Relaxed structures from a DFT study of these cases:
- the sublimation Al2(C5H10N)2H4(s) → Al2(C5H10N)2H4(g) (C5H10N has SMILES C1CC[N-]CC1); molecular crystal, 2 formula units per primitive cell
- the sublimation 1/2 Al2(C5H10N)2H4(s) → AlC5H12N(g) (C5H10N has SMILES C1CC[N-]CC1); molecular crystal, 2 formula units per primitive cell
- gaseous Al2(C5H10N)2H4 in the saturated vapor over solid Al2(C5H10N)2H4 (C5H10N has SMILES C1CC[N-]CC1); molecular crystal, 2 formula units per primitive cell
- gaseous AlC5H12N in the saturated vapor over solid Al2(C5H10N)2H4 (C5H10N has SMILES C1CC[N-]CC1); molecular crystal, 2 formula units per primitive cell
- gaseous Al2(C5H10N)2H4 (C5H10N has SMILES C1CC[N-]CC1); 2 formula units per primitive cell
- gaseous AlC5H12N, the monomer of Al2(C5H10N)2H4 (C5H10N has SMILES C1CC[N-]CC1); 2 formula units per primitive cell

They can include metastable forms, forms that only their symmetry keeps from distorting, and reference structures, such as a clean host or a free molecule. Many lattices were held, and may come from another functional.

The crystal (Al2(C5H10N)2H4), relaxed in rev-vdW-DF2 with the lattice free:
{"group": "P2_1/c", "cell": {"a": 8.719, "b": 6.02, "c": 12.771, "beta": 93.07}, "sites": [["Al", "4e", 0.1189, 0.58, 0.0668], ["C", "4e", 0.1329, 0.6476, 0.8415], ["C", "4e", 0.1935, 0.2306, 0.4005], ["C", "4e", 0.3031, 0.706, 0.841], ["C", "4e", 0.3655, 0.1822, 0.4011], ["C", "4e", 0.3992, 0.0009, 0.3214], ["H", "4e", 0.0632, 0.7044, 0.3577], ["H", "4e", 0.0938, 0.5852, 0.7627], ["H", "4e", 0.1547, 0.2016, 0.8228], ["H", "4e", 0.1557, 0.6586, 0.5734], ["H", "4e", 0.1689, 0.1437, 0.9602], ["H", "4e", 0.2138, 0.0931, 0.6406], ["H", "4e", 0.3198, 0.6667, 0.2805], ["H", "4e", 0.3399, 0.7192, 0.4175], ["H", "4e", 0.3698, 0.0637, 0.2412], ["H", "4e", 0.4056, 0.1289, 0.4809], ["H", "4e", 0.428, 0.1635, 0.8843], ["H", "4e", 0.4775, 0.0409, 0.6747], ["N", "4e", 0.1022, 0.0262, 0.4212]]}

A free molecule (2 Al, 10 C, 24 H and 2 N atoms), relaxed in rev-vdW-DF2:
38
pbc="F F F"
H -2.45 3.604 -1.935
H -2.569 2.825 -3.523
H 2.45 -3.604 1.935
H 2.569 -2.825 3.523
H -0.181 3.474 -2.933
H -0.355 1.728 -3.191
H -2.635 0.574 -2.453
H -3.894 1.595 -1.733
H 0.181 -3.474 2.933
H 0.355 -1.728 3.191
H 2.635 -0.574 2.453
H 3.894 -1.595 1.733
H 0.99 2.162 -1.154
H -0.304 3.173 -0.477
H -2.444 2.089 0.215
H -2.622 0.334 0.014
H -0.99 -2.162 1.154
H 0.304 -3.173 0.477
H 2.444 -2.089 -0.215
H 2.622 -0.334 -0.014
H 1.321 1.605 1.535
H -1.085 0.387 2.313
H -1.321 -1.605 -1.535
H 1.085 -0.387 -2.313
C -2.174 2.696 -2.503
C 2.174 -2.696 2.503
C -0.649 2.562 -2.528
C -2.802 1.473 -1.831
C 0.649 -2.562 2.528
C 2.802 -1.473 1.831
C -0.102 2.296 -1.127
C -2.195 1.237 -0.45
C 0.102 -2.296 1.127
C 2.195 -1.237 0.45
N -0.712 1.084 -0.505
N 0.712 -1.084 0.505
Al 0.084 0.631 1.247
Al -0.084 -0.631 -1.247

A free molecule (1 Al, 5 C, 12 H and 1 N atoms), relaxed in rev-vdW-DF2:
19
pbc="F F F"
H -2.158 2.667 1.535
H -2.368 2.62 -1.287
H -0.344 0.93 -2.092
H 1.272 0.797 -1.356
H 1.456 0.838 1.127
H -0.034 0.999 2.088
H 0.557 -1.418 -2.19
H -0.948 -1.322 -1.247
H -0.75 -1.278 1.416
H 0.878 -1.346 2.129
H 1.913 -1.424 -0.118
H 0.708 -2.717 -0.008
N -0.32 1.062 0.006
Al -1.703 2.186 0.09
C 0.206 0.501 -1.238
C 0.385 0.541 1.177
C 0.118 -1.029 -1.255
C 0.304 -0.987 1.258
C 0.828 -1.621 -0.035
